Relaxed structures from a DFT study of the Σ89 (850)[001] symmetric tilt grain boundary in fcc Ir

They can include metastable forms and reference structures, such as a clean host or a free molecule. Learned potentials proposed many of the starting structures, and made any amorphous part.

One form of the boundary (Ir142), relaxed in r2SCAN:
142
Lattice="3.845 0 0 -1.9225 18.1367 0 0 0 29.7539" pbc="T T T"
Ir -0.961 15.825 0.054
Ir 2.884 4.623 0.334
Ir 0.961 11.551 0.474
Ir 0.961 0.36 0.668
Ir 2.884 7.274 0.901
Ir 0.961 14.208 1.03
Ir 0.961 2.994 1.334
Ir -0.961 9.912 1.517
Ir 0.961 16.861 1.7
Ir 0.961 5.642 1.941
Ir -0.961 12.575 2.07
Ir 2.884 1.401 2.285
Ir 0.961 8.277 2.554
Ir -0.961 15.224 2.673
Ir 2.884 4.01 2.973
Ir 0.961 10.926 3.128
Ir -0.961 17.889 3.29
Ir 2.884 6.659 3.57
Ir 0.961 13.631 3.654
Ir 0.961 2.402 4.042
Ir -0.961 9.301 4.2
Ir 0.961 16.247 4.341
Ir 0.961 4.986 4.608
Ir -0.961 11.955 4.702
Ir 2.884 0.745 4.809
Ir 0.961 7.707 5.245
Ir -0.961 14.661 5.358
Ir 0.961 10.319 5.858
Ir -0.961 17.225 5.956
Ir 2.884 3.114 6.141
Ir 2.884 6.001 6.066
Ir 0.961 12.966 6.121
Ir 2.884 8.634 6.951
Ir 2.884 0.369 7.219
Ir 0.961 15.67 7.165
Ir 0.961 4.691 7.336
Ir -0.961 11.463 7.321
Ir 0.961 2.123 7.943
Ir 2.884 6.405 8.503
Ir 0.961 13.303 8.474
Ir -0.961 17.546 8.666
Ir 0.961 10.639 8.925
Ir 2.884 3.744 8.977
Ir -0.961 14.944 9.231
Ir 0.961 8.051 9.332
Ir 2.884 1.088 9.658
Ir -0.961 12.249 9.917
Ir 0.961 5.38 10.022
Ir 0.961 16.549 10.266
Ir -0.961 9.626 10.495
Ir 0.961 2.702 10.631
Ir 0.961 13.941 10.975
Ir 2.884 7.034 11.06
Ir 0.961 0.071 11.291
Ir 0.961 11.271 11.529
Ir 2.884 4.357 11.63
Ir -0.961 15.55 11.915
Ir 0.961 8.622 12.106
Ir 2.884 1.702 12.3
Ir -0.961 12.908 12.567
Ir 0.961 5.996 12.672
Ir 0.961 17.183 12.898
Ir -0.961 10.242 13.141
Ir 0.961 3.324 13.266
Ir 0.961 14.539 13.601
Ir 2.884 7.606 13.75
Ir 0.961 0.683 13.931
Ir 0.961 11.877 14.167
Ir 2.884 4.958 14.293
Ir -0.961 16.162 14.518
Ir 0.961 9.232 14.772
Ir 2.884 2.312 14.931
Ir -0.961 13.514 15.211
Ir 0.961 6.585 15.351
Ir 0.961 17.777 15.545
Ir -0.961 10.862 15.777
Ir 0.961 3.929 15.907
Ir 0.961 15.143 16.211
Ir 2.884 8.224 16.394
Ir 0.961 1.276 16.577
Ir 0.961 12.494 16.818
Ir 2.884 5.562 16.947
Ir -0.961 16.735 17.162
Ir 0.961 9.86 17.431
Ir 2.884 2.913 17.55
Ir -0.961 14.127 17.85
Ir 0.961 7.21 18.005
Ir 2.884 0.248 18.167
Ir -0.961 11.478 18.447
Ir 0.961 4.506 18.531
Ir 0.961 15.735 18.919
Ir 2.884 8.835 19.077
Ir 0.961 1.89 19.218
Ir 0.961 13.151 19.485
Ir 2.884 6.181 19.579
Ir -0.961 17.392 19.686
Ir 0.961 10.43 20.122
Ir 2.884 3.475 20.235
Ir 0.961 7.818 20.735
Ir 2.884 0.912 20.833
Ir -0.961 12.135 20.943
Ir 0.961 5.17 20.998
Ir -0.961 15.023 21.018
Ir -0.961 9.503 21.827
Ir 0.961 2.467 22.042
Ir -0.961 17.768 22.096
Ir 2.884 6.673 22.198
Ir 0.961 13.446 22.213
Ir 0.961 16.014 22.82
Ir 0.961 4.833 23.351
Ir -0.961 11.732 23.38
Ir 2.884 0.59 23.543
Ir 0.961 7.498 23.802
Ir -0.961 14.393 23.854
Ir 2.884 3.193 24.108
Ir 0.961 10.086 24.209
Ir -0.961 17.049 24.535
Ir 2.884 5.887 24.794
Ir 0.961 12.757 24.899
Ir 0.961 1.587 25.143
Ir 2.884 8.511 25.372
Ir 0.961 15.435 25.508
Ir 0.961 4.195 25.852
Ir -0.961 11.103 25.937
Ir 0.961 18.065 26.168
Ir 0.961 6.865 26.406
Ir -0.961 13.78 26.507
Ir 2.884 2.587 26.792
Ir 0.961 9.515 26.983
Ir -0.961 16.435 27.177
Ir 2.884 5.229 27.444
Ir 0.961 12.141 27.549
Ir 0.961 0.954 27.775
Ir 2.884 7.895 28.018
Ir 0.961 14.813 28.143
Ir 0.961 3.598 28.478
Ir -0.961 10.53 28.627
Ir 0.961 17.454 28.808
Ir 0.961 6.26 29.043
Ir -0.961 13.179 29.17
Ir 2.884 1.974 29.395
Ir 0.961 8.905 29.649

One form of the boundary (Ir140), relaxed in r2SCAN:
140
Lattice="3.845 0 0 -1.9225 18.1367 0 0 0 29.3335" pbc="T T T"
Ir 0 4.305 0.066
Ir 1.922 11.19 0.375
Ir 1.922 0.006 0.555
Ir 0 6.953 0.718
Ir 1.922 13.843 1.039
Ir 1.922 2.668 1.125
Ir 0 9.585 1.363
Ir 1.922 16.515 1.562
Ir 1.922 5.334 1.669
Ir 0 12.205 2.055
Ir 0 1.016 2.168
Ir 1.922 7.981 2.405
Ir 0 14.876 2.618
Ir 0 3.697 2.695
Ir 1.922 10.598 3.05
Ir 0 17.531 3.206
Ir 0 6.359 3.374
Ir 1.922 13.228 3.685
Ir 1.922 2.039 3.756
Ir 0 9.011 4.072
Ir 1.922 15.922 4.201
Ir 1.922 4.737 4.262
Ir 0 11.596 4.724
Ir 0 0.406 4.823
Ir 1.922 7.371 5.058
Ir 0 3.054 5.29
Ir 0 14.226 5.265
Ir 1.922 9.986 5.758
Ir 0 16.953 5.915
Ir 0 5.762 6.043
Ir 1.922 12.555 6.424
Ir 1.922 1.371 6.47
Ir 1.922 4.062 6.698
Ir 0 8.323 6.664
Ir 1.922 15.291 6.688
Ir 0 2.573 7.886
Ir 1.922 6.578 7.893
Ir 0 13.75 7.881
Ir 1.922 17.881 7.877
Ir 0 10.945 8.16
Ir 1.922 4.053 9.076
Ir 0 8.302 9.118
Ir 1.922 15.295 9.084
Ir 1.922 1.364 9.3
Ir 1.922 12.577 9.351
Ir 0 5.739 9.738
Ir 0 16.946 9.862
Ir 1.922 9.977 9.96
Ir 0 3.036 10.483
Ir 0 14.227 10.508
Ir 1.922 7.364 10.72
Ir 0 0.399 10.952
Ir 0 11.578 11.015
Ir 1.922 4.73 11.511
Ir 1.922 15.925 11.573
Ir 0 8.993 11.715
Ir 1.922 2.032 12.021
Ir 1.922 13.217 12.088
Ir 0 6.349 12.396
Ir 0 17.523 12.572
Ir 1.922 10.587 12.71
Ir 0 3.684 13.078
Ir 0 14.863 13.146
Ir 1.922 7.966 13.377
Ir 0 1.002 13.606
Ir 0 12.193 13.708
Ir 1.922 5.319 14.108
Ir 1.922 16.501 14.212
Ir 0 9.578 14.405
Ir 1.922 2.655 14.648
Ir 1.922 13.832 14.733
Ir 0 6.946 15.041
Ir 0 18.131 15.222
Ir 1.922 11.184 15.385
Ir 0 4.294 15.706
Ir 0 15.468 15.792
Ir 1.922 8.551 16.03
Ir 0 1.622 16.229
Ir 0 12.802 16.335
Ir 1.922 5.932 16.722
Ir 1.922 17.121 16.834
Ir 0 10.156 17.071
Ir 1.922 3.261 17.285
Ir 1.922 14.44 17.362
Ir 0 7.539 17.717
Ir 1.922 0.606 17.873
Ir 1.922 11.777 18.041
Ir 0 4.909 18.352
Ir 0 16.097 18.423
Ir 1.922 9.126 18.739
Ir 0 2.215 18.868
Ir 0 13.4 18.928
Ir 1.922 6.54 19.391
Ir 1.922 17.731 19.49
Ir 0 10.765 19.725
Ir 1.922 3.911 19.932
Ir 1.922 15.082 19.957
Ir 0 8.151 20.424
Ir 1.922 1.184 20.582
Ir 1.922 12.375 20.709
Ir 0 5.582 21.09
Ir 0 16.766 21.137
Ir 1.922 9.814 21.331
Ir 0 2.846 21.355
Ir 0 14.075 21.365
Ir 0 0.255 22.544
Ir 1.922 4.387 22.548
Ir 0 11.558 22.559
Ir 1.922 15.564 22.553
Ir 1.922 7.192 22.827
Ir 0 14.084 23.743
Ir 0 2.842 23.751
Ir 1.922 9.835 23.785
Ir 0 5.56 24.018
Ir 0 16.772 23.967
Ir 1.922 12.397 24.405
Ir 1.922 1.19 24.528
Ir 0 8.16 24.627
Ir 1.922 3.91 25.175
Ir 1.922 15.101 25.15
Ir 0 10.772 25.387
Ir 1.922 17.738 25.619
Ir 1.922 6.558 25.682
Ir 0 2.212 26.24
Ir 0 13.407 26.178
Ir 1.922 9.144 26.382
Ir 0 16.104 26.687
Ir 0 4.92 26.754
Ir 1.922 11.788 27.063
Ir 1.922 0.613 27.239
Ir 0 7.55 27.377
Ir 1.922 14.453 27.744
Ir 1.922 3.274 27.813
Ir 0 10.171 28.043
Ir 1.922 17.135 28.273
Ir 1.922 5.943 28.374
Ir 0 12.817 28.774
Ir 0 1.636 28.879
Ir 1.922 8.559 29.071
Ir 0 15.482 29.315

One form of the boundary (Ir150), relaxed in r2SCAN:
150
Lattice="3.845 0 0 -1.9225 18.1367 0 0 0 31.3463" pbc="T T T"
Ir 1.922 9.167 0.094
Ir 0 16.117 0.264
Ir 0 4.895 0.44
Ir 1.922 11.818 0.667
Ir 1.922 0.656 0.838
Ir 0 7.533 1.081
Ir 1.922 14.466 1.268
Ir 1.922 3.265 1.465
Ir 0 10.183 1.708
Ir 1.922 17.153 1.841
Ir 1.922 5.924 2.06
Ir 0 12.838 2.293
Ir 0 1.654 2.553
Ir 1.922 8.568 2.769
Ir 0 15.482 2.863
Ir 0 4.255 3.077
Ir 1.922 11.246 3.314
Ir 1.922 0.016 3.398
Ir 0 6.954 3.753
Ir 1.922 13.888 3.938
Ir 0 9.545 4.413
Ir 1.922 16.52 4.44
Ir 1.922 2.462 4.461
Ir 1.922 5.251 4.53
Ir 0 12.311 4.974
Ir 1.922 7.887 5.539
Ir 0 14.901 5.56
Ir 0 3.875 5.761
Ir 1.922 10.663 5.807
Ir 0 17.521 5.836
Ir 0 1.315 6.236
Ir 1.922 13.343 6.673
Ir 1.922 5.548 6.942
Ir 1.922 16.046 7.015
Ir 0 9.627 7.185
Ir 1.922 2.895 7.341
Ir 0 7.123 7.81
Ir 1.922 0.331 8.072
Ir 1.922 11.308 8.258
Ir 0 4.509 8.438
Ir 0 15.682 8.674
Ir 1.922 8.722 8.843
Ir 0 13.061 8.915
Ir 0 1.841 9.022
Ir 1.922 6.134 9.486
Ir 1.922 17.296 9.538
Ir 0 10.39 9.816
Ir 1.922 3.459 10.007
Ir 1.922 14.645 10.198
Ir 0 7.742 10.479
Ir 1.922 0.81 10.656
Ir 1.922 12.055 10.807
Ir 0 5.112 11.077
Ir 0 16.284 11.226
Ir 1.922 9.386 11.446
Ir 0 2.443 11.658
Ir 0 13.64 11.829
Ir 1.922 6.736 12.121
Ir 1.922 17.917 12.245
Ir 0 11.022 12.438
Ir 1.922 4.07 12.678
Ir 1.922 15.273 12.856
Ir 0 8.354 13.107
Ir 1.922 1.429 13.296
Ir 1.922 12.625 13.481
Ir 0 5.702 13.704
Ir 0 16.902 13.856
Ir 1.922 9.989 14.097
Ir 0 3.057 14.297
Ir 0 14.255 14.482
Ir 1.922 7.336 14.741
Ir 0 0.384 14.875
Ir 0 11.614 15.09
Ir 1.922 4.683 15.339
Ir 1.922 15.889 15.495
Ir 0 8.97 15.767
Ir 1.922 2.02 15.937
Ir 1.922 13.242 16.113
Ir 0 6.319 16.34
Ir 0 17.481 16.512
Ir 1.922 10.604 16.754
Ir 0 3.67 16.941
Ir 0 14.872 17.138
Ir 1.922 7.954 17.381
Ir 0 0.984 17.514
Ir 0 12.213 17.733
Ir 1.922 5.299 17.966
Ir 1.922 16.482 18.226
Ir 0 9.568 18.442
Ir 1.922 2.655 18.536
Ir 1.922 13.881 18.75
Ir 0 6.89 18.987
Ir 0 18.12 19.071
Ir 1.922 11.183 19.427
Ir 0 4.248 19.611
Ir 0 1.616 20.114
Ir 1.922 8.592 20.086
Ir 0 15.674 20.134
Ir 0 12.886 20.204
Ir 1.922 5.826 20.647
Ir 1.922 3.236 21.233
Ir 0 10.249 21.212
Ir 1.922 14.262 21.434
Ir 1.922 0.616 21.509
Ir 0 7.473 21.481
Ir 1.922 16.821 21.909
Ir 0 4.794 22.346
Ir 0 12.589 22.615
Ir 0 2.091 22.689
Ir 1.922 8.509 22.858
Ir 0 15.241 23.014
Ir 1.922 11.013 23.483
Ir 0 17.805 23.745
Ir 0 6.829 23.931
Ir 1.922 13.628 24.112
Ir 1.922 2.455 24.347
Ir 0 9.414 24.516
Ir 1.922 5.075 24.588
Ir 1.922 16.296 24.695
Ir 0 0.841 25.211
Ir 0 12.003 25.159
Ir 1.922 7.747 25.489
Ir 0 14.678 25.68
Ir 0 3.491 25.871
Ir 1.922 10.394 26.153
Ir 0 17.327 26.329
Ir 0 6.082 26.481
Ir 1.922 13.024 26.751
Ir 1.922 1.852 26.9
Ir 0 8.75 27.119
Ir 1.922 15.694 27.331
Ir 1.922 4.496 27.502
Ir 0 11.4 27.794
Ir 0 0.219 27.918
Ir 1.922 7.115 28.111
Ir 0 14.066 28.351
Ir 0 2.864 28.529
Ir 1.922 9.783 28.78
Ir 0 16.708 28.969
Ir 0 5.511 29.154
Ir 1.922 12.434 29.377
Ir 1.922 1.235 29.529
Ir 0 8.148 29.77
Ir 1.922 15.08 29.97
Ir 1.922 3.882 30.155
Ir 0 10.801 30.414
Ir 1.922 17.753 30.549
Ir 1.922 6.523 30.764
Ir 0 13.454 31.012
Ir 0 2.248 31.168

The cleaved cell (Ir142), relaxed in r2SCAN:
142
Lattice="3.845 0 0 -1.9225 18.1367 0 0 0 42.7539" pbc="T T F"
Ir 0.962 13.264 6.99
Ir 2.884 6.363 7.18
Ir -0.961 17.538 7.368
Ir 0.962 10.662 7.574
Ir 2.884 3.749 7.742
Ir -0.961 14.906 7.876
Ir 0.962 8.001 8.079
Ir 2.884 1.054 8.241
Ir -0.961 12.244 8.395
Ir 0.962 5.32 8.568
Ir 0.962 16.522 8.779
Ir -0.961 9.611 9.03
Ir 0.962 2.68 9.179
Ir 0.962 13.913 9.486
Ir 2.884 7.008 9.674
Ir 0.962 0.091 9.853
Ir 0.962 11.285 10.113
Ir 2.884 4.363 10.288
Ir -0.961 15.564 10.487
Ir 0.962 8.646 10.715
Ir 2.884 1.71 10.873
Ir -0.961 12.911 11.123
Ir 0.962 5.987 11.288
Ir 0.962 17.176 11.459
Ir -0.961 10.242 11.707
Ir 0.962 3.305 11.856
Ir 0.962 14.524 12.113
Ir 2.884 7.595 12.31
Ir 0.962 0.657 12.492
Ir 0.962 11.866 12.717
Ir 2.884 4.945 12.883
Ir -0.961 16.145 13.088
Ir 0.962 9.233 13.357
Ir 2.884 2.298 13.501
Ir -0.961 13.508 13.766
Ir 0.962 6.587 13.939
Ir 0.962 17.767 14.112
Ir -0.961 10.865 14.346
Ir 0.962 3.919 14.485
Ir 0.962 15.135 14.771
Ir 2.884 8.226 14.981
Ir 0.962 1.267 15.157
Ir 0.962 12.495 15.381
Ir 2.884 5.562 15.535
Ir -0.961 16.727 15.723
Ir 0.962 9.863 16.011
Ir 2.884 2.908 16.123
Ir -0.961 14.127 16.404
Ir 0.962 7.212 16.582
Ir 2.884 0.239 16.737
Ir -0.961 11.484 17.015
Ir 0.962 4.503 17.104
Ir 0.962 15.726 17.496
Ir 2.884 8.844 17.669
Ir 0.962 1.888 17.795
Ir 0.962 13.146 18.046
Ir 2.884 6.19 18.158
Ir -0.961 17.392 18.252
Ir 0.962 10.439 18.703
Ir 2.884 3.472 18.815
Ir 0.962 7.825 19.321
Ir 2.884 0.913 19.4
Ir -0.961 12.162 19.508
Ir 0.962 5.172 19.569
Ir -0.961 15.069 19.624
Ir -0.961 9.515 20.411
Ir 0.962 2.457 20.625
Ir -0.961 17.767 20.667
Ir 2.884 6.675 20.766
Ir 0.962 13.471 20.775
Ir 0.962 16.031 21.409
Ir 0.962 4.846 21.919
Ir -0.961 11.762 21.945
Ir 2.884 0.609 22.111
Ir 0.962 7.515 22.361
Ir -0.961 14.416 22.429
Ir 2.884 3.209 22.681
Ir 0.962 10.106 22.742
Ir -0.961 17.068 23.119
Ir 2.884 5.903 23.355
Ir 0.962 12.777 23.467
Ir 0.962 1.599 23.714
Ir 2.884 8.533 23.921
Ir 0.962 15.451 24.09
Ir 0.962 4.212 24.41
Ir -0.961 11.124 24.496
Ir 0.962 18.086 24.737
Ir 0.962 6.891 24.96
Ir -0.961 13.802 25.077
Ir 2.884 2.605 25.365
Ir 0.962 9.54 25.535
Ir -0.961 16.454 25.762
Ir 2.884 5.251 25.995
Ir 0.962 12.165 26.119
Ir 0.962 0.968 26.359
Ir 2.884 7.916 26.578
Ir 0.962 14.829 26.74
Ir 0.962 3.615 27.035
Ir -0.961 10.554 27.181
Ir 0.962 17.468 27.377
Ir 0.962 6.275 27.596
Ir -0.961 13.2 27.744
Ir 2.884 1.986 27.985
Ir 0.962 8.93 28.193
Ir -0.961 15.842 28.402
Ir 2.884 4.641 28.637
Ir 0.962 11.576 28.79
Ir 0.962 0.361 29.002
Ir 2.884 7.296 29.215
Ir 0.962 14.215 29.399
Ir 0.962 3.003 29.641
Ir -0.961 9.939 29.829
Ir 0.962 16.857 30.031
Ir 0.962 5.656 30.254
Ir -0.961 12.584 30.424
Ir 2.884 1.372 30.65
Ir 0.962 8.308 30.847
Ir -0.961 15.231 31.041
Ir 2.884 4.037 31.285
Ir 0.962 10.979 31.442
Ir -0.961 17.901 31.646
Ir 2.884 6.711 31.854
Ir 0.962 13.637 32.034
Ir 0.962 2.422 32.253
Ir -0.961 9.355 32.433
Ir 0.962 16.276 32.635
Ir 0.962 5.088 32.882
Ir -0.961 11.999 33.06
Ir 2.884 0.772 33.278
Ir 0.962 7.679 33.541
Ir -0.961 14.602 33.727
Ir 2.884 3.382 33.966
Ir 0.962 10.307 34.159
Ir -0.961 17.234 34.357
Ir 2.884 6.054 34.489
Ir 0.962 12.987 34.659
Ir 0.962 1.767 34.872
Ir 2.884 8.743 34.983
Ir 0.962 15.653 35.178
Ir 0.962 4.41 35.37
Ir -0.961 11.349 35.549
Ir 2.884 0.122 35.763

The cleaved cell (Ir142), relaxed in r2SCAN:
142
Lattice="3.845 0 0 -1.9225 18.1367 0 0 0 42.7539" pbc="T T F"
Ir 2.884 0.417 6.489
Ir 0.962 4.701 6.898
Ir 0.962 15.962 7.076
Ir 0.962 2.05 7.384
Ir 0.962 13.326 7.675
Ir 2.884 6.3 7.828
Ir -0.961 17.533 7.903
Ir 2.884 3.678 8.288
Ir 0.962 10.664 8.283
Ir -0.961 14.888 8.53
Ir 0.962 7.997 8.767
Ir 2.884 1.072 8.977
Ir -0.961 12.255 9.109
Ir 0.962 5.379 9.379
Ir 0.962 16.547 9.612
Ir -0.961 9.639 9.734
Ir 0.962 2.711 10.004
Ir 0.962 13.908 10.225
Ir 2.884 7.027 10.387
Ir 0.962 0.061 10.599
Ir 0.962 11.279 10.825
Ir 2.884 4.333 10.98
Ir -0.961 15.537 11.218
Ir 0.962 8.62 11.389
Ir 2.884 1.675 11.599
Ir -0.961 12.887 11.854
Ir 0.962 5.971 11.992
Ir 0.962 17.156 12.21
Ir -0.961 10.232 12.432
Ir 0.962 3.303 12.611
Ir 0.962 14.513 12.838
Ir 2.884 7.593 13.052
Ir 0.962 0.657 13.239
Ir 0.962 11.86 13.439
Ir 2.884 4.942 13.616
Ir -0.961 16.142 13.829
Ir 0.962 9.221 14.065
Ir 2.884 2.294 14.257
Ir -0.961 13.497 14.494
Ir 0.962 6.581 14.677
Ir 0.962 17.762 14.874
Ir -0.961 10.852 15.066
Ir 0.962 3.917 15.232
Ir 0.962 15.129 15.497
Ir 2.884 8.218 15.694
Ir 0.962 1.257 15.886
Ir 0.962 12.49 16.114
Ir 2.884 5.555 16.257
Ir -0.961 16.716 16.473
Ir 0.962 9.857 16.739
Ir 2.884 2.905 16.873
Ir -0.961 14.115 17.135
Ir 0.962 7.213 17.322
Ir 2.884 0.238 17.491
Ir -0.961 11.474 17.74
Ir 0.962 4.502 17.85
Ir 0.962 15.713 18.233
Ir 2.884 8.836 18.392
Ir 0.962 1.881 18.534
Ir 0.962 13.138 18.776
Ir 2.884 6.176 18.887
Ir -0.961 17.382 18.999
Ir 0.962 10.43 19.428
Ir 2.884 3.467 19.552
Ir 0.962 7.815 20.038
Ir 2.884 0.899 20.141
Ir -0.961 12.154 20.238
Ir 0.962 5.167 20.311
Ir -0.961 15.061 20.373
Ir -0.961 9.51 21.143
Ir 0.962 2.462 21.34
Ir -0.961 17.765 21.417
Ir 2.884 6.679 21.505
Ir 0.962 13.459 21.513
Ir 0.962 16.023 22.147
Ir 0.962 4.832 22.661
Ir -0.961 11.753 22.678
Ir 2.884 0.591 22.866
Ir 0.962 7.502 23.098
Ir -0.961 14.406 23.171
Ir 2.884 3.19 23.41
Ir 0.962 10.095 23.476
Ir -0.961 17.06 23.868
Ir 2.884 5.897 24.087
Ir 0.962 12.769 24.204
Ir 0.962 1.591 24.463
Ir 2.884 8.524 24.654
Ir 0.962 15.443 24.832
Ir 0.962 4.194 25.163
Ir -0.961 11.113 25.224
Ir 0.962 18.071 25.5
Ir 0.962 6.873 25.707
Ir -0.961 13.794 25.819
Ir 2.884 2.59 26.124
Ir 0.962 9.527 26.274
Ir -0.961 16.443 26.514
Ir 2.884 5.24 26.723
Ir 0.962 12.151 26.859
Ir 0.962 0.959 27.093
Ir 2.884 7.903 27.304
Ir 0.962 14.818 27.478
Ir 0.962 3.599 27.791
Ir -0.961 10.547 27.91
Ir 0.962 17.453 28.149
Ir 0.962 6.264 28.344
Ir -0.961 13.193 28.482
Ir 2.884 1.971 28.749
Ir 0.962 8.923 28.915
Ir -0.961 15.827 29.153
Ir 2.884 4.624 29.383
Ir 0.962 11.564 29.524
Ir 0.962 0.344 29.759
Ir 2.884 7.278 29.966
Ir 0.962 14.209 30.13
Ir 0.962 2.987 30.406
Ir -0.961 9.932 30.56
Ir 0.962 16.86 30.789
Ir 0.962 5.655 30.973
Ir -0.961 12.592 31.168
Ir 2.884 1.387 31.38
Ir 0.962 8.312 31.548
Ir -0.961 15.24 31.798
Ir 2.884 4.044 31.99
Ir 0.962 10.967 32.163
Ir -0.961 17.914 32.407
Ir 2.884 6.679 32.586
Ir 0.962 13.636 32.778
Ir 0.962 2.373 33.101
Ir -0.961 9.314 33.153
Ir 0.962 16.236 33.477
Ir 0.962 5.019 33.691
Ir -0.961 11.974 33.777
Ir 2.884 0.745 34.016
Ir 0.962 7.672 34.25
Ir -0.961 14.6 34.406
Ir 2.884 3.433 34.527
Ir 0.962 10.298 34.884
Ir -0.961 17.234 34.896
Ir 2.884 6.098 35.128
Ir 0.962 12.92 35.329
Ir 2.884 8.731 35.702
Ir -0.961 11.335 36.265
